Relaxed surfaces of TeSe3Ca4 (R-3m)

Miller indices refer to the conventional cell with roughly a = 4.3 Å, c = 41.8 Å. A slab's termination, or an adsorbate's site, needn't be the most stable one. Unless it was free, the lattice is the bulk crystal's, which may come from another functional.

A (01-18) slab (16 Ca, 12 Se and 4 Te atoms), relaxed in r2SCAN+rVV10:
32
Lattice="4.2514 0 0 0 17.0362 0 0 0 24.2487" pbc="T T F"
Te 2.126 6.464 7.315
Se 2.126 2.041 7.566
Ca 0 4.14 7.558
Se 2.126 10.797 7.645
Ca 0 8.74 7.691
Se 2.126 14.928 7.678
Ca 0 12.864 7.801
Ca 0 16.996 7.777
Ca 2.126 2.024 10.53
Ca 2.126 6.582 10.544
Te 0 4.312 10.602
Se 0 8.648 10.61
Ca 2.126 10.74 10.606
Se 0 12.827 10.688
Ca 2.126 14.913 10.652
Se 0 16.992 10.685
Te 2.126 2.177 13.647
Se 2.126 6.533 13.563
Ca 0 8.612 13.596
Se 2.126 10.698 13.56
Ca 0 12.785 13.642
Se 2.126 14.877 13.639
Ca 0 4.465 13.719
Ca 0 16.943 13.705
Ca 2.126 10.661 16.448
Ca 2.126 6.529 16.471
Se 0 8.597 16.571
Se 0 12.728 16.604
Ca 2.126 14.785 16.558
Ca 2.126 2.349 16.69
Se 0 4.448 16.683
Te 0 0.025 16.934

A (0 1 -1 11) slab (32 Ca, 24 Se and 8 Te atoms), relaxed in r2SCAN+rVV10 with the first 26 atoms held:
64
Lattice="8.5027 0 0 2.1257 19.3929 0 0 0 25.5929" pbc="T T F"
Se 2.126 1.726 10.893
Se 6.377 1.726 10.893
Ca 4.251 3.789 11.184
Ca 8.503 3.789 11.184
Se 2.126 5.852 11.475
Se 6.377 5.852 11.475
Ca 4.251 7.915 11.765
Ca 8.503 7.915 11.765
Se 2.126 9.978 12.057
Se 6.377 9.978 12.057
Ca 4.251 12.037 12.344
Ca 8.503 12.037 12.344
Te 2.126 14.267 12.796
Te 6.377 14.267 12.796
Ca 4.251 16.497 13.249
Ca 8.503 16.497 13.249
Se 2.126 18.556 13.536
Se 6.377 18.556 13.536
Ca 2.126 1.226 13.827
Ca 6.377 1.226 13.827
Se 4.251 3.289 14.118
Se 8.503 3.289 14.118
Ca 2.126 5.352 14.409
Ca 6.377 5.352 14.409
Se 4.251 7.415 14.7
Se 8.503 7.415 14.7
Te 8.503 0.376 7.255
Ca 1.938 2.467 8.074
Ca 6.565 2.466 8.074
Se 4.252 4.252 8.201
Se 8.502 4.51 8.295
Ca 2.148 6.422 8.657
Ca 6.355 6.426 8.657
Se 4.247 8.423 8.817
Se 8.508 8.435 8.824
Ca 2.118 10.481 9.215
Ca 6.385 10.477 9.244
Se 4.243 12.522 9.402
Se 8.512 12.531 9.404
Ca 2.127 14.6 9.76
Ca 6.376 14.567 9.76
Te 4.284 16.84 10.021
Te 8.47 16.84 10.022
Ca 2.126 19.023 10.301
Ca 6.377 18.964 10.702
Ca 2.126 9.57 14.891
Ca 6.377 9.511 15.292
Te 4.219 11.694 15.572
Te 8.536 11.694 15.571
Ca 6.376 13.934 15.833
Ca 2.127 13.967 15.833
Se 4.26 16.012 16.191
Se 8.494 16.003 16.189
Ca 2.118 18.057 16.349
Ca 6.385 18.053 16.378
Se 2.13 0.718 16.776
Se 6.372 0.706 16.769
Ca 4.229 2.719 16.936
Ca 8.524 2.715 16.936
Se 6.378 4.631 17.298
Se 2.125 4.889 17.392
Ca 4.439 6.674 17.519
Ca 8.315 6.675 17.519
Te 6.377 8.765 18.338

A (01-15) slab (32 Ca, 24 Se and 8 Te atoms), relaxed in r2SCAN+rVV10:
64
Lattice="8.5027 0 0 2.1257 15.2149 0 0 0 28.4963" pbc="T T F"
Te 2.126 14.816 7.036
Ca 4.052 12.684 7.896
Ca 8.702 12.684 7.896
Se 6.377 10.879 8.251
Se 2.126 10.665 8.392
Ca 4.279 8.781 8.959
Ca 8.475 8.781 8.96
Se 2.123 6.8 9.26
Se 6.379 6.807 9.277
Ca 4.247 4.825 9.789
Ca 8.507 4.812 9.788
Ca 8.502 0.76 9.974
Se 6.364 2.812 10.047
Se 2.138 2.808 10.053
Ca 4.251 0.903 10.562
Te 4.283 13.771 10.736
Te 8.471 13.771 10.737
Ca 6.378 11.488 11.197
Ca 2.125 11.476 11.263
Se 4.259 9.47 11.762
Se 8.495 9.469 11.763
Ca 2.129 7.401 12.166
Ca 6.373 7.409 12.221
Se 4.251 5.378 12.628
Se 8.503 5.391 12.625
Ca 2.098 3.318 12.968
Ca 6.405 3.314 12.96
Se 8.503 1.273 13.347
Se 4.252 1.289 13.423
Ca 4.226 14.499 13.809
Ca 8.528 14.5 13.811
Te 6.377 12.254 14.236
Te 2.126 12.236 14.26
Ca 4.277 9.991 14.687
Ca 8.477 9.991 14.686
Se 2.125 7.986 15.074
Se 6.377 8.002 15.149
Ca 4.279 5.958 15.528
Ca 8.475 5.961 15.536
Se 2.126 3.897 15.868
Se 6.377 3.884 15.871
Ca 4.248 1.874 16.33
Ca 8.506 1.867 16.275
Se 4.243 15.02 16.734
Se 8.511 15.021 16.734
Ca 6.378 13.014 17.233
Ca 2.125 13.002 17.3
Te 4.22 10.72 17.76
Te 8.534 10.719 17.76
Ca 2.126 8.373 17.935
Se 4.239 6.467 18.443
Se 8.516 6.463 18.449
Ca 6.377 8.515 18.522
Ca 2.13 4.451 18.707
Ca 6.373 4.463 18.708
Se 4.254 2.475 19.236
Se 8.501 2.468 19.219
Ca 2.098 0.494 19.538
Ca 6.404 0.494 19.536
Se 6.377 13.825 20.104
Se 2.126 13.611 20.245
Ca 4.45 11.806 20.6
Ca 8.304 11.806 20.6
Te 6.377 9.674 21.46
